Relaxed structures: V8CrMo

In V8CrMo, every Mo atom was replaced by Mn, Ta, W or Re. Each began in the structure of V8CrMo, and the atoms and the lattice relaxed within its symmetry.

V8CrMo (C2/m), relaxed in HSE06 (doubtful: it relaxed to a cell whose proportions differ from the given one's by over 8%):
{"group": "C2/m", "cell": {"a": 11.851, "b": 4.02, "c": 5.565, "beta": 99.01}, "sites": [["Cr", "2a", 0, 0, 0], ["Mo", "2c", 0, 0, 0.5], ["V", "4i", 0.0966, 0.5, 0.1879], ["V", "4i", 0.101, 0.5, 0.6985], ["V", "4i", 0.1968, 0, 0.9099], ["V", "4i", 0.2026, 0, 0.4041]]}

V8CrMn (C2/m), relaxed in PBEsol:
{"group": "C2/m", "cell": {"a": 11.833, "b": 4.071, "c": 5.199, "beta": 98.22}, "sites": [["Cr", "2a", 0, 0, 0], ["Mn", "2c", 0, 0, 0.5], ["V", "4i", 0.0968, 0.5, 0.6937], ["V", "4i", 0.0976, 0.5, 0.1947], ["V", "4i", 0.1974, 0, 0.4021], ["V", "4i", 0.1993, 0, 0.9014]]}

V8CrMn (C2/m), relaxed in HSE06:
{"group": "C2/m", "cell": {"a": 11.639, "b": 3.962, "c": 5.505, "beta": 98.84}, "sites": [["Cr", "2a", 0, 0, 0], ["Mn", "2c", 0, 0, 0.5], ["V", "4i", 0.0951, 0.5, 0.6899], ["V", "4i", 0.0961, 0.5, 0.1915], ["V", "4i", 0.1966, 0, 0.408], ["V", "4i", 0.1985, 0, 0.9067]]}

V8CrTa (C2/m), relaxed in PBEsol:
{"group": "C2/m", "cell": {"a": 12.236, "b": 4.221, "c": 5.172, "beta": 97.68}, "sites": [["Cr", "2a", 0, 0, 0], ["Ta", "2c", 0, 0, 0.5], ["V", "4i", 0.0987, 0.5, 0.1916], ["V", "4i", 0.1057, 0.5, 0.7071], ["V", "4i", 0.1989, 0, 0.9035], ["V", "4i", 0.2056, 0, 0.3991]]}

V8CrTa (C2/m), relaxed in HSE06:
{"group": "C2/m", "cell": {"a": 11.944, "b": 4.363, "c": 5.157, "beta": 95.56}, "sites": [["Cr", "2a", 0, 0, 0], ["Ta", "2c", 0, 0, 0.5], ["V", "4i", 0.096, 0.5, 0.1919], ["V", "4i", 0.1077, 0.5, 0.7075], ["V", "4i", 0.1968, 0, 0.9078], ["V", "4i", 0.2076, 0, 0.3994]]}

V8CrW (C2/m), relaxed in PBEsol:
{"group": "C2/m", "cell": {"a": 12.149, "b": 4.199, "c": 5.149, "beta": 97.83}, "sites": [["Cr", "2a", 0, 0, 0], ["V", "4i", 0.0989, 0.5, 0.1918], ["V", "4i", 0.102, 0.5, 0.7008], ["V", "4i", 0.1994, 0, 0.9031], ["V", "4i", 0.2028, 0, 0.3993], ["W", "2c", 0, 0, 0.5]]}

V8CrW (C2/m), relaxed in HSE06 (doubtful: it relaxed to a cell whose proportions differ from the given one's by over 8%):
{"group": "C2/m", "cell": {"a": 11.914, "b": 4.031, "c": 5.542, "beta": 98.92}, "sites": [["Cr", "2a", 0, 0, 0], ["V", "4i", 0.0959, 0.5, 0.1902], ["V", "4i", 0.1027, 0.5, 0.7012], ["V", "4i", 0.1963, 0, 0.9085], ["V", "4i", 0.2034, 0, 0.4027], ["W", "2c", 0, 0, 0.5]]}

V8CrRe (C2/m), relaxed in PBEsol:
{"group": "C2/m", "cell": {"a": 12.043, "b": 4.176, "c": 5.159, "beta": 97.88}, "sites": [["Cr", "2a", 0, 0, 0], ["Re", "2c", 0, 0, 0.5], ["V", "4i", 0.0987, 0.5, 0.1927], ["V", "4i", 0.1003, 0.5, 0.6995], ["V", "4i", 0.2001, 0, 0.9031], ["V", "4i", 0.2014, 0, 0.3999]]}

V8CrRe (C2/m), relaxed in HSE06 (doubtful: it relaxed to a cell whose proportions differ from the given one's by over 8%):
{"group": "C2/m", "cell": {"a": 11.82, "b": 4.048, "c": 5.489, "beta": 98.73}, "sites": [["Cr", "2a", 0, 0, 0], ["Re", "2c", 0, 0, 0.5], ["V", "4i", 0.0959, 0.5, 0.1913], ["V", "4i", 0.0999, 0.5, 0.6987], ["V", "4i", 0.1987, 0, 0.9074], ["V", "4i", 0.2015, 0, 0.4033]]}
